Relaxed surfaces of Tl2Nb3Se6 (P-62m)

Miller indices refer to the conventional cell with roughly a = 6.1 Å, c = 8.4 Å. A slab's termination, or an adsorbate's site, needn't be the most stable one. Unless it was free, the lattice is the bulk crystal's, which may come from another functional.

A (0001) slab (6 Nb, 12 Se and 4 Tl atoms), relaxed in r2SCAN:
22
Lattice="6.1097 0 0 -3.0548 5.2911 0 0 0 31.5461" pbc="T T F"
Tl 3.055 1.764 7.806
Se -0.984 1.766 9.942
Se 2.017 3.556 9.942
Se -1.034 5.26 9.942
Nb 0 0 11.585
Nb 3.055 1.764 11.571
Nb 0 3.527 11.593
Se 2.028 0.007 13.219
Se 5.09 1.753 13.219
Se 2.046 3.531 13.219
Tl 3.055 1.764 15.781
Tl 0 3.527 15.765
Se -1.008 1.76 18.327
Se 2.035 3.538 18.327
Se -1.027 5.284 18.327
Nb 0 0 19.961
Nb 3.055 1.764 19.953
Nb 0 3.527 19.975
Se 2.021 0.031 21.604
Se 5.072 1.735 21.604
Se 2.071 3.525 21.604
Tl 0 3.527 23.74

A (11-20) slab (12 Nb, 24 Se and 8 Tl atoms), relaxed in r2SCAN with the first 16 atoms held:
44
Lattice="8.3831 0 0 0 10.5823 0 0 0 27.0142" pbc="T T F"
Nb 0 0 11.473
Nb 0 3.527 11.473
Tl 4.192 3.527 11.473
Nb 0 7.055 11.473
Tl 4.192 7.055 11.473
Se 1.638 0 13.5
Se 6.745 0 13.5
Se 1.638 3.536 13.515
Se 6.745 3.536 13.515
Se 1.638 7.046 13.515
Se 6.745 7.046 13.515
Nb 0 1.764 14.528
Tl 4.192 1.764 14.528
Nb 0 5.291 14.528
Nb 0 8.819 14.528
Tl 4.192 8.819 14.528
Se 7.574 3.71 7.104
Se 1.322 7.058 7.133
Se 7.735 10.477 7.162
Tl 5.185 1.648 7.607
Tl 5.62 7.045 8.045
Nb 8.289 1.855 8.647
Nb 0.085 5.544 8.673
Nb 0.094 8.545 8.722
Se 1.673 1.755 10.416
Se 6.659 1.737 10.515
Se 1.717 5.271 10.514
Se 6.68 5.311 10.468
Se 6.664 8.811 10.477
Se 1.74 8.853 10.535
Se 1.674 1.769 16.545
Se 1.705 5.26 16.537
Se 6.68 5.32 16.54
Se 6.712 8.812 16.548
Se 6.695 1.738 16.556
Se 1.689 8.843 16.555
Nb 0.001 0 17.545
Nb 8.329 3.543 17.499
Nb 0.057 7.037 17.499
Tl 2.648 3.544 19.442
Se 0.146 1.788 19.45
Se 0.005 5.29 19.468
Tl 5.756 7.04 19.476
Se 8.249 8.793 19.451

A (11-21) slab (12 Nb, 24 Se and 8 Tl atoms), relaxed in r2SCAN with the first 17 atoms held:
44
Lattice="10.3732 0 0 4.9755 9.1021 0 0 0 26.2608" pbc="T T F"
Se 9.301 1.405 11.304
Se 7.502 4.449 11.29
Se 5.694 7.488 11.304
Nb 6.775 1.967 11.695
Nb 4.975 5.001 11.695
Nb 13.549 8.035 11.695
Se 11.628 6.896 13.038
Se 4.845 0.833 13.052
Se 3.055 3.852 13.052
Tl 10.162 3.976 13.13
Tl 8.363 7.01 13.13
Se 7.493 2.403 14.174
Se 5.703 5.422 14.174
Se 14.277 8.466 14.16
Nb 4.975 2.951 14.566
Nb 13.549 5.985 14.566
Nb 11.75 9.019 14.566
Se 6.928 2.05 7.13
Se 6.908 5.959 7.838
Se 10.353 0.137 7.896
Nb 8.222 1.089 9.023
Nb 6.702 3.662 9.001
Nb 4.95 6.992 9.036
Tl 11.338 2.679 9.402
Tl 9.582 5.672 9.371
Tl 3.378 0.041 10.083
Se 13.371 5.877 10.131
Se 4.713 2.844 10.218
Se 11.515 8.838 10.221
Se 2.997 1.778 15.827
Se 11.592 4.829 15.865
Se 9.76 7.849 15.875
Tl 6.256 7.955 16.051
Se 7.502 0.386 17.032
Se 5.731 3.375 17.037
Se 3.876 6.396 17.099
Nb 4.938 0.907 17.376
Nb 3.206 3.86 17.366
Nb 11.719 7.027 17.373
Tl 10.813 2.144 18.253
Tl 8.826 5.57 18.495
Se 11.836 4.98 19.088
Se 3.366 2 19.155
Se 10.236 8.128 19.193

A (21-32) slab (18 Nb, 36 Se and 12 Tl atoms), relaxed in r2SCAN with the first 26 atoms held:
66
Lattice="10.3732 0 0 -3.1762 14.4741 0 0 0 25.2158" pbc="T T F"
Tl 0.211 2.474 10.511
Nb -1.377 9.711 10.511
Se -2.104 12.224 10.606
Se 9.118 5.354 11
Tl 2.01 5.448 11.113
Nb 0.422 12.685 11.113
Se 2.88 0.725 11.222
Se 0.553 8.33 11.616
Nb 5.398 1.184 11.714
Se 4.67 3.685 11.821
Se 2.343 11.289 12.215
Nb 7.197 4.158 12.316
Tl 5.609 11.395 12.316
Se 6.47 6.671 12.411
Se 4.142 14.276 12.805
Nb -1.377 7.132 12.918
Tl -2.965 14.369 12.918
Se -2.096 9.647 13.027
Se 9.127 2.777 13.421
Nb 0.422 10.106 13.519
Se -0.305 12.606 13.626
Se 0.544 5.737 14.02
Tl 3.81 5.843 14.121
Nb 2.222 13.08 14.121
Se 4.67 1.118 14.216
Se 2.343 8.723 14.61
Se 7.218 11.398 6.164
Se 5.517 2.067 7.328
Tl 8.475 2.34 7.516
Se -0.971 14.245 7.456
Nb 7.512 9.638 7.865
Se 7.248 5 7.96
Nb -1.612 11.737 8.184
Se -1.223 7.845 8.545
Nb 3.714 1.091 8.745
Tl 1.848 8.016 8.658
Se 2.758 3.422 8.854
Se 0.602 10.866 9.102
Tl 3.684 11.311 9.182
Nb 5.398 3.827 9.348
Se 4.611 6.302 9.473
Se 2.309 13.919 9.767
Nb 7.151 6.675 9.911
Se 6.372 9.257 10.077
Se 7.313 2.38 10.413
Nb 7.199 1.545 14.757
Se 6.442 4.059 14.796
Tl 5.899 8.706 14.81
Se 4.072 11.509 15.098
Nb 8.949 4.413 15.393
Se 8.317 6.999 15.562
Nb 0.422 7.769 15.793
Tl 2.082 0.389 15.868
Se -0.475 10.172 15.994
Se 5.9 14.428 15.962
Se 0.698 3.141 16.53
Nb 2.081 10.469 16.507
Se 1.288 12.951 16.577
Nb 3.754 13.156 16.943
Nb 8.852 2.318 17.192
Se 6.423 1.231 17.386
Tl 4.969 3.863 17.531
Se 7.942 4.473 17.978
Se 1.536 8.188 18.003
Tl -1.512 8.443 18.449
Se 3.664 11.256 18.52

A (11-22) slab (30 Nb, 60 Se and 20 Tl atoms), relaxed in r2SCAN with the first 44 atoms held:
110
Lattice="10.3732 0 0 0 21.1645 0 0 0 27.1357" pbc="T T F"
Nb 3.176 0 11.655
Tl 8.363 1.764 11.655
Nb 3.176 3.527 11.655
Nb 3.176 7.055 11.655
Tl 8.363 8.819 11.655
Nb 3.176 10.582 11.655
Tl 8.363 12.346 11.655
Nb 3.176 14.11 11.655
Nb 3.176 17.637 11.655
Tl 8.363 19.401 11.655
Se 5.097 1.755 11.801
Se 5.106 5.291 11.789
Se 5.097 8.827 11.801
Se 5.097 12.337 11.801
Se 5.106 15.873 11.789
Se 5.097 19.409 11.801
Se 0.658 0 12.327
Se 0.65 3.536 12.339
Se 0.65 7.046 12.339
Se 0.658 10.582 12.327
Se 0.65 14.118 12.339
Se 0.65 17.629 12.339
Nb 1.377 1.764 14.123
Tl 6.564 3.527 14.123
Nb 1.377 5.291 14.123
Tl 6.564 7.055 14.123
Nb 1.377 8.819 14.123
Nb 1.377 12.346 14.123
Tl 6.564 14.11 14.123
Nb 1.377 15.873 14.123
Tl 6.564 17.637 14.123
Nb 1.377 19.401 14.123
Se 3.307 0 14.258
Se 3.298 3.536 14.27
Se 3.298 7.046 14.27
Se 3.307 10.582 14.258
Se 3.298 14.118 14.27
Se 3.298 17.629 14.27
Se 9.224 1.755 14.808
Se 9.232 5.291 14.796
Se 9.224 8.827 14.808
Se 9.224 12.337 14.808
Se 9.232 15.873 14.796
Se 9.224 19.409 14.808
Se 4.201 0.009 7.418
Se 4.186 7.023 7.42
Se 4.177 14.137 7.418
Se 6.084 3.514 8.097
Se 6.021 10.582 8.143
Se 6.075 17.655 8.108
Nb 4.95 1.595 9.227
Nb 4.979 5.459 9.229
Tl 0.093 7.147 9.177
Nb 4.966 8.589 9.235
Nb 4.965 12.576 9.235
Tl 0.093 14.02 9.186
Nb 4.982 15.693 9.227
Nb 4.955 19.591 9.224
Tl 0.034 3.426 9.277
Tl 0.037 17.74 9.282
Se 7.005 0.01 9.471
Se 7.006 7.023 9.526
Se 7.008 14.136 9.525
Se 2.455 1.754 9.844
Se 2.47 5.266 9.824
Se 2.474 8.861 9.834
Se 2.474 12.302 9.835
Se 2.474 15.899 9.824
Se 2.461 19.412 9.842
Tl 4.537 1.74 16.555
Nb 9.875 3.564 16.645
Nb 9.877 7.021 16.643
Tl 4.543 8.828 16.555
Nb 9.897 10.586 16.605
Tl 4.55 12.404 16.6
Nb 9.878 14.106 16.613
Nb 9.879 17.64 16.613
Tl 4.548 19.349 16.601
Nb 9.898 21.161 16.604
Se 1.441 12.359 16.746
Se 1.442 19.387 16.747
Se 1.434 1.777 16.752
Se 1.5 5.291 16.768
Se 1.434 8.807 16.752
Se 1.458 15.874 16.789
Se 7.326 10.588 16.852
Se 7.331 21.159 16.855
Se 7.219 3.432 17.297
Se 7.228 7.143 17.304
Se 7.277 14.03 17.254
Se 7.277 17.719 17.251
Nb 8.392 5.278 18.618
Nb 8.193 1.428 18.781
Nb 8.193 9.163 18.78
Nb 8.149 12.003 18.797
Nb 8.147 19.741 18.8
Nb 8.006 15.877 18.897
Tl 2.5 3.389 19.067
Tl 2.487 7.193 19.071
Tl 2.401 14.022 19.13
Tl 2.404 17.725 19.131
Se 10.241 10.617 19.178
Se 10.237 21.129 19.176
Se 9.797 14.035 19.336
Se 9.8 17.713 19.336
Se 9.918 3.382 19.403
Se 9.907 7.193 19.396
Se 6.754 0.048 20.335
Se 6.752 10.537 20.336
Se 6.391 15.883 20.561

A (11-23) slab (15 Nb, 30 Se and 10 Tl atoms), relaxed in r2SCAN with the first 19 atoms held:
55
Lattice="10.5823 0 0 5.2911 12.4203 0 0 0 25.0893" pbc="T T F"
Se 5.291 0.803 10.642
Se 1.755 0.792 10.652
Se 8.827 0.792 10.652
Se 3.536 5.258 11.008
Se 7.046 5.258 11.008
Se 10.582 5.269 10.998
Tl 7.055 8.487 11.514
Tl 14.11 8.487 11.514
Nb 3.527 1.15 12.545
Nb 7.055 1.15 12.545
Nb 10.582 1.15 12.545
Se 5.291 10.969 12.704
Se 8.827 10.958 12.714
Se 12.337 10.958 12.714
Se 1.755 3.004 13.07
Se 5.291 3.015 13.06
Se 8.827 3.004 13.07
Tl 8.819 6.233 13.576
Tl 12.346 6.233 13.576
Se 8.856 5.984 6.645
Tl 1.79 0.847 7.556
Se 5.38 6.971 8.169
Se 12.127 7.292 8.265
Se 3.554 3.108 8.434
Se 7.036 2.915 8.512
Se 10.561 2.953 8.499
Nb 7.353 5.355 8.514
Nb 10.402 5.428 8.514
Nb 3.338 5.621 8.59
Tl 12.466 11.018 9.598
Tl 8.842 10.937 9.718
Nb 1.788 3.404 10.425
Nb 5.272 3.387 10.445
Nb 8.813 3.367 10.462
Se 10.593 8.734 14.607
Nb 7.038 11.303 14.601
Nb 10.604 11.327 14.591
Nb 14.121 11.338 14.593
Se 7.057 8.636 14.72
Se 14.15 8.708 14.666
Se 3.524 0.705 15.136
Se 7.04 0.782 15.12
Se 10.617 0.771 15.125
Tl 3.443 3.606 15.507
Nb 12.306 9.01 16.543
Nb 5.332 9.13 16.621
Nb 8.898 9.084 16.589
Tl 5.902 5.692 16.703
Se 10.621 10.909 17.17
Se 14.086 10.876 17.214
Se 7.1 10.964 17.178
Tl 8.836 1.478 17.434
Se 10.599 7.458 17.648
Se 3.617 7.489 17.701
Se 7.102 7.858 18.092

A (21-33) slab (21 Nb, 42 Se and 14 Tl atoms), relaxed in r2SCAN with the first 29 atoms held:
77
Lattice="10.3732 0 0 -1.7993 16.0642 0 0 0 26.0386" pbc="T T F"
Tl 1.588 9.473 10.914
Se 8.696 9.504 11.057
Nb 6.775 7.73 11.185
Se 4.257 11.319 11.307
Se 8.704 6.008 11.588
Nb 6.775 4.244 11.727
Se 4.248 7.827 11.863
Tl 1.588 2.502 11.998
Se 8.696 2.516 12.143
Nb 6.775 0.759 12.269
Se 4.248 4.358 12.402
Tl -0.211 15.08 12.54
Se 6.896 15.111 12.683
Nb 4.975 13.337 12.811
Se 4.257 0.862 12.934
Se 6.905 11.615 13.215
Nb 4.975 9.852 13.353
Se 2.449 13.434 13.489
Tl -0.211 8.109 13.624
Se 6.896 8.123 13.77
Nb 4.975 6.366 13.895
Se 2.449 9.966 14.028
Tl -0.211 4.624 14.166
Se 6.896 4.655 14.309
Nb 4.975 2.881 14.437
Se 2.458 6.47 14.56
Se 6.905 1.159 14.841
Nb 3.176 15.46 14.979
Se 2.449 2.978 15.115
Se -0.691 14.089 6.135
Se 7.794 3.595 7.533
Tl 3.629 14.459 7.726
Nb 8.436 15.51 7.701
Se -0.566 7.11 7.822
Se -0.384 10.888 7.823
Se 7.832 0.136 7.962
Nb 8.404 13.025 8.116
Se 5.958 12.645 8.521
Nb 8.59 9.093 8.62
Tl 3.663 7.431 8.84
Se 6.099 9.229 9.023
Nb 8.548 5.357 9.103
Tl 3.66 3.772 9.34
Se 0.205 3.859 9.55
Nb 8.575 2.189 9.569
Se 6.051 5.728 9.643
Se 0.192 0.395 9.997
Nb 6.735 14.668 10.118
Se 6.059 2.199 10.229
Tl 1.729 12.962 10.443
Nb 6.75 11.219 10.639
Se 8.715 12.991 10.614
Se 4.202 14.827 10.78
Tl 8.154 13.696 15.164
Se 5.082 13.712 15.398
Nb 3.14 11.986 15.505
Se 0.608 15.538 15.472
Se 5.04 10.263 15.939
Se 0.583 12.226 15.858
Nb 3.09 8.555 16.085
Tl 8.33 10.253 16.069
Nb 3.233 4.963 16.523
Se 5.043 6.793 16.55
Se 0.476 8.76 16.674
Tl 7.981 3.382 16.822
Nb 3.187 1.272 17.033
Se 5.013 3.184 17.145
Tl 6.315 15.766 17.342
Nb 1.281 14.128 17.541
Se 3.295 15.794 17.603
Nb 1.364 10.934 17.883
Se 3.303 12.516 18.065
Se 1.617 5.066 18.179
Se 1.82 0.121 18.744
Se 2.968 9.02 18.654
Tl 5.827 9.056 18.667
Se -0.083 12.49 19.162
